Relaxed crystal structures

Ca5In2Sb6 (Pbam), relaxed in HSE06+D3:
{"group": "Pbam", "cell": {"a": 11.839, "b": 13.952, "c": 4.504}, "sites": [["Ca", "2a", 0, 0, 0], ["Ca", "4g", 0.0887, 0.2475, 0], ["Ca", "4g", 0.1758, 0.5177, 0], ["In", "4h", 0.1634, 0.7152, 0.5], ["Sb", "4g", 0.1649, 0.8319, 0], ["Sb", "4h", 0.0392, 0.4041, 0.5], ["Sb", "4h", 0.1495, 0.0922, 0.5]]}

SbSiTe3 (R-3), relaxed in HSE06+D3:
{"group": "R-3", "cell": {"a": 7.083, "c": 20.573}, "sites": [["Sb", "6c", 0, 0, 0.1663], ["Si", "6c", 0, 0, 0.4445], ["Te", "18f", -0.001, 0.3345, 0.5942]]}

CdGaSbS (R3m), relaxed in HSE06+D3:
{"group": "R3m", "cell": {"a": 4.204, "c": 20.471}, "sites": [["Cd", "3a", 0, 0, 0], ["Ga", "3a", 0, 0, 0.4888], ["Sb", "3a", 0, 0, 0.8655], ["S", "3a", 0, 0, 0.3757]]}

CdGaSbS (Pca21), relaxed in HSE06+D3:
{"group": "Pca2_1", "cell": {"a": 7.247, "b": 8.262, "c": 6.909}, "sites": [["Ga", "4a", 0.0642, 0.1335, 0], ["Cd", "4a", 0.0963, 0.6285, 0.0511], ["Sb", "4a", 0.0969, 0.1268, 0.3754], ["S", "4a", 0.0747, 0.6224, 0.4194]]}

Na3Ca3AlSb4 (P63mc), relaxed in HSE06+D3:
{"group": "P6_3mc", "cell": {"a": 9.811, "c": 7.398}, "sites": [["Na", "6c", 0.141, 0.859, 0], ["Ca", "6c", 0.4803, 0.5197, 0.3199], ["Al", "2b", "1/3", "2/3", 0.69], ["Sb", "2b", "1/3", "2/3", 0.0528], ["Sb", "6c", 0.186, 0.814, 0.5874]]}

Sb2Te2Se (R-3m), relaxed in HSE06+D3:
{"group": "R-3m", "cell": {"a": 4.124, "c": 30.1}, "sites": [["Sb", "6c", 0, 0, 0.3918], ["Te", "6c", 0, 0, 0.2177], ["Se", "3a", 0, 0, 0]]}
